Cubic Y3SiN4F from first principles

The formula and the starting structure were drawn at random, so another structure may well be more stable.

Method
GPAW relaxed the cell in PBE, with GPAW's PBE PAW data sets, plane waves to 850 eV, Gaussian smearing of 0.02 eV. That geometry also served for G0W0@PBEsol (VASP) and r2SCAN (Quantum ESPRESSO). A copy was also relaxed with the machine-learned potential PET-MAD-S 1.6.

Computing times, on virtual CPUs of a shared server
Method | k-points | One run
PBE (GPAW) | 5×5×5 | 2.3 min on 2 CPUs
r2SCAN (Quantum ESPRESSO) | 5×5×5 | not given
PBE0 (VASP) | 3×3×3 | not given
G0W0@PBEsol (VASP) | 2×2×2 | not given
PET-MAD-S 1.6 | n/a | under 1 s on 1 CPU
One run is the wall time to compute the 9-atom cell from scratch, at fixed geometry with those k-points, plus any analysis of its bands, orbitals and charges, which differs between methods.

The G0W0@PBEsol gap is rough, as its k-mesh is coarse.

Structure
The crystal is cubic (P-43m). Its primitive cell in POSCAR format:
Y3SiN4F
1.0
5.0136 0 0
0 5.0136 0
0 0 5.0136
N F Si Y
4 1 1 3
Direct
0.7062 0.2938 0.7062
0.2938 0.2938 0.2938
0.2938 0.7062 0.7062
0.7062 0.7062 0.2938
0 0 0
0.5 0.5 0.5
0.5 0 0
0 0 0.5
0 0.5 0

Y has 2 F at 2.51 and 4 N at 2.33 Å; Si has 4 N at 1.79 Å.

Properties
Band gap (eV): PBE gives 2.09, G0W0@PBEsol gives 3.12, r2SCAN gives 2.45
Formation energy (eV/atom): PBE gives −1.673, PET-MAD-S 1.6 gives −1.966
Volume per atom (Å³): PBE gives 14.00, PET-MAD-S 1.6 gives 13.89
Bulk modulus (GPa): PBE gives 147, PET-MAD-S 1.6 gives 149
Harmonic-mean electron mass (m_e): PBE gives 0.987
Harmonic-mean hole mass (m_e): PBE gives 1.16

In PBE the gap is indirect; the valence edge is mainly N p; the conduction edge is mainly Y d. The hybrid PBE0 in the program VASP disagrees on the band gap, giving 3.96 eV.

Stability
At 0 K, PBE finds no imaginary vibration at the zone centre.